Relaxed structures from a DFT study of anatase TiO2 with 1 Pb for Ti and 1 O vacancy in 16 formula units; lowest arrangement found, stress-free

They can include metastable forms, forms that only their symmetry keeps from distorting, and reference structures, such as a clean host or a free molecule. Many lattices were held, and may come from another functional. Learned potentials proposed many of the starting structures, and made any amorphous part.

A crystal, started in the anatase structure (PbTi15O31), relaxed in PBEsol with the lattice free:
{"group": "Pm", "cell": {"a": 7.54, "b": 7.563, "c": 9.676, "beta": 90.99}, "sites": [["O", "1a", 0.2315, 0, 0.7348], ["O", "1a", 0.2524, 0, 0.2722], ["O", "1a", 0.4763, 0, 0.5496], ["O", "1a", 0.509, 0, 0.9549], ["O", "1a", 0.7599, 0, 0.2955], ["O", "1a", 0.7739, 0, 0.6841], ["O", "1a", 0.9889, 0, 0.9724], ["O", "1b", 0.0008, 0.5, 0.546], ["O", "1b", 0.0069, 0.5, 0.9611], ["O", "1b", 0.2531, 0.5, 0.7056], ["O", "1b", 0.2678, 0.5, 0.2821], ["O", "1b", 0.5027, 0.5, 0.5439], ["O", "1b", 0.5033, 0.5, 0.9524], ["O", "1b", 0.7539, 0.5, 0.7074], ["O", "1b", 0.7559, 0.5, 0.298], ["O", "2c", 0.0068, 0.2553, 0.2083], ["O", "2c", 0.2516, 0.2613, 0.4451], ["O", "2c", 0.2569, 0.2501, 0.0385], ["O", "2c", 0.5065, 0.2477, 0.7905], ["O", "2c", 0.5121, 0.2465, 0.2034], ["O", "2c", 0.7513, 0.2467, 0.4586], ["O", "2c", 0.7548, 0.2572, 0.0446], ["O", "2c", 0.9974, 0.2525, 0.8003], ["Pb", "1a", 0.1269, 0, 0.4859], ["Ti", "1a", 0.4707, 0, 0.749], ["Ti", "1a", 0.6995, 0, 0.5001], ["Ti", "1a", 0.9911, 0, 0.7849], ["Ti", "1b", 0.0043, 0.5, 0.7498], ["Ti", "1b", 0.2518, 0.5, 0.4947], ["Ti", "1b", 0.5026, 0.5, 0.7488], ["Ti", "1b", 0.7496, 0.5, 0.5017], ["Ti", "2c", 0.0061, 0.2597, 0.0088], ["Ti", "2c", 0.2689, 0.2504, 0.247], ["Ti", "2c", 0.5073, 0.2495, 0.9963], ["Ti", "2c", 0.7601, 0.2501, 0.2516]]}

A crystal, started in the anatase structure (PbTi15O31), relaxed in r2SCAN+rVV10 with the lattice free:
{"group": "Pm", "cell": {"a": 7.549, "b": 7.572, "c": 9.64, "beta": 91.02}, "sites": [["O", "1a", 0.2314, 0, 0.7346], ["O", "1a", 0.2526, 0, 0.2726], ["O", "1a", 0.4758, 0, 0.5479], ["O", "1a", 0.5101, 0, 0.9553], ["O", "1a", 0.7597, 0, 0.2945], ["O", "1a", 0.7699, 0, 0.6862], ["O", "1a", 0.9888, 0, 0.9722], ["O", "1b", 0.0006, 0.5, 0.5451], ["O", "1b", 0.0084, 0.5, 0.9616], ["O", "1b", 0.2528, 0.5, 0.7062], ["O", "1b", 0.2679, 0.5, 0.282], ["O", "1b", 0.5025, 0.5, 0.5431], ["O", "1b", 0.5033, 0.5, 0.9532], ["O", "1b", 0.7536, 0.5, 0.7079], ["O", "1b", 0.7557, 0.5, 0.2973], ["O", "2c", 0.0075, 0.2551, 0.2092], ["O", "2c", 0.252, 0.2606, 0.4465], ["O", "2c", 0.2572, 0.2493, 0.0382], ["O", "2c", 0.5056, 0.2478, 0.79], ["O", "2c", 0.5123, 0.2463, 0.2042], ["O", "2c", 0.7517, 0.2466, 0.4592], ["O", "2c", 0.7554, 0.2578, 0.0442], ["O", "2c", 0.9969, 0.2524, 0.7995], ["Pb", "1a", 0.1252, 0, 0.4854], ["Ti", "1a", 0.4704, 0, 0.7484], ["Ti", "1a", 0.6989, 0, 0.5], ["Ti", "1a", 0.9899, 0, 0.7838], ["Ti", "1b", 0.0042, 0.5, 0.7495], ["Ti", "1b", 0.2513, 0.5, 0.4945], ["Ti", "1b", 0.5023, 0.5, 0.7489], ["Ti", "1b", 0.7489, 0.5, 0.5016], ["Ti", "2c", 0.0071, 0.2597, 0.0086], ["Ti", "2c", 0.2698, 0.2501, 0.2478], ["Ti", "2c", 0.5079, 0.2494, 0.9963], ["Ti", "2c", 0.7608, 0.2502, 0.2514]]}

A crystal, started in the anatase structure (PbTi15O31), relaxed in LDA with the lattice free:
{"group": "Pm", "cell": {"a": 7.466, "b": 7.508, "c": 9.583, "beta": 90.95}, "sites": [["O", "1a", 0.2327, 0, 0.7362], ["O", "1a", 0.251, 0, 0.2732], ["O", "1a", 0.4735, 0, 0.5472], ["O", "1a", 0.5113, 0, 0.9548], ["O", "1a", 0.7602, 0, 0.2952], ["O", "1a", 0.7664, 0, 0.6867], ["O", "1a", 0.9887, 0, 0.972], ["O", "1b", 0.0011, 0.5, 0.5451], ["O", "1b", 0.0093, 0.5, 0.9602], ["O", "1b", 0.253, 0.5, 0.7059], ["O", "1b", 0.268, 0.5, 0.2827], ["O", "1b", 0.5027, 0.5, 0.9532], ["O", "1b", 0.5028, 0.5, 0.5435], ["O", "1b", 0.754, 0.5, 0.7076], ["O", "1b", 0.7555, 0.5, 0.2976], ["O", "2c", 0.0073, 0.2558, 0.2084], ["O", "2c", 0.2516, 0.2605, 0.4461], ["O", "2c", 0.2572, 0.2486, 0.0381], ["O", "2c", 0.5069, 0.2481, 0.7901], ["O", "2c", 0.5122, 0.2459, 0.2036], ["O", "2c", 0.7517, 0.2465, 0.4592], ["O", "2c", 0.7554, 0.2581, 0.0443], ["O", "2c", 0.996, 0.2521, 0.799], ["Pb", "1a", 0.1285, 0, 0.4893], ["Ti", "1a", 0.4749, 0, 0.7485], ["Ti", "1a", 0.6988, 0, 0.4995], ["Ti", "1a", 0.99, 0, 0.7835], ["Ti", "1b", 0.0049, 0.5, 0.7498], ["Ti", "1b", 0.2519, 0.5, 0.4946], ["Ti", "1b", 0.5033, 0.5, 0.7491], ["Ti", "1b", 0.7498, 0.5, 0.5015], ["Ti", "2c", 0.0061, 0.2592, 0.0079], ["Ti", "2c", 0.2682, 0.2499, 0.2474], ["Ti", "2c", 0.5073, 0.2495, 0.9961], ["Ti", "2c", 0.7602, 0.2502, 0.2518]]}
